Relaxed structures from a DFT study of the aqueous cleavage of the Ge-Si bond of GeH2(OH)-SiH3 (a cluster model of SiGe) by HF; 3 further explicit waters

They can include metastable forms and fragments. Learned potentials proposed many of the starting structures.

The reactants' complex (1 F, 1 Ge, 13 H, 4 O and 1 Si atoms, singlet), relaxed in B3LYP-D4 in a continuum of water:
20
pbc="F F F"
O 1.44 -1.14 0.499
Ge 0.744 -2.028 -0.977
Si -1.073 -0.735 -1.852
F 0.137 -1.084 2.484
O -1.761 0.77 1.879
O -0.387 2.56 0.317
O 2.02 1.378 -0.118
H 0.719 -1.118 1.599
H 0.34 -3.382 -0.373
H 1.936 -2.181 -1.939
H -1.614 -1.42 -3.054
H -2.14 -0.614 -0.829
H -0.588 0.616 -2.229
H -1.111 0.075 2.127
H -2.416 0.31 1.332
H -0.914 1.918 0.856
H 1.162 1.853 0.044
H -0.86 2.626 -0.527
H 1.705 -0.197 0.282
H 2.661 1.793 0.479

The products' complex (1 F, 1 Ge, 13 H, 4 O and 1 Si atoms, singlet), relaxed in B3LYP-D4 in a continuum of water:
20
pbc="F F F"
O -1.888 -0.358 -0.622
Ge -1.285 -0.836 -2.233
Si 2.449 0.095 -0.394
F 0.048 0.323 -2.566
O -0.838 -1.65 1.498
O 0.114 0.702 2.523
O -1.087 2.064 0.451
H -0.378 2.418 -0.108
H -2.351 -0.491 -3.267
H -0.622 -2.211 -2.205
H 1.462 -0.993 -0.211
H 3.109 -0.042 -1.716
H 3.482 -0.008 0.668
H -1.491 -0.895 0.12
H -0.449 -0.855 1.945
H -0.074 -2.183 1.231
H -0.305 1.281 1.838
H -0.289 0.969 3.364
H 1.788 1.416 -0.296
H -1.396 1.255 -0.022

An intermediate (1 F, 1 Ge, 13 H, 4 O and 1 Si atoms, singlet), relaxed in B3LYP-D4 in a continuum of water:
20
pbc="F F F"
O 1.002 0.898 -2.253
Ge 0.596 -1.149 -1.033
Si 1.848 -0.213 0.777
F 0.094 -2.755 -0.14
O -1.505 0.936 1.342
O -0.63 2.46 -0.777
O -1.779 -1.811 1.596
H 1.903 1.255 -2.248
H 1.348 -1.805 -2.197
H -0.833 -0.699 -1.342
H 3.269 -0.618 0.623
H 1.333 -0.752 2.06
H 1.769 1.266 0.785
H -1.588 -0.047 1.404
H -0.95 1.878 -0.044
H -1.077 1.205 2.168
H 0.441 1.562 -1.768
H -1.43 2.743 -1.244
H -1.152 -2.262 0.989
H -2.659 -2.093 1.302
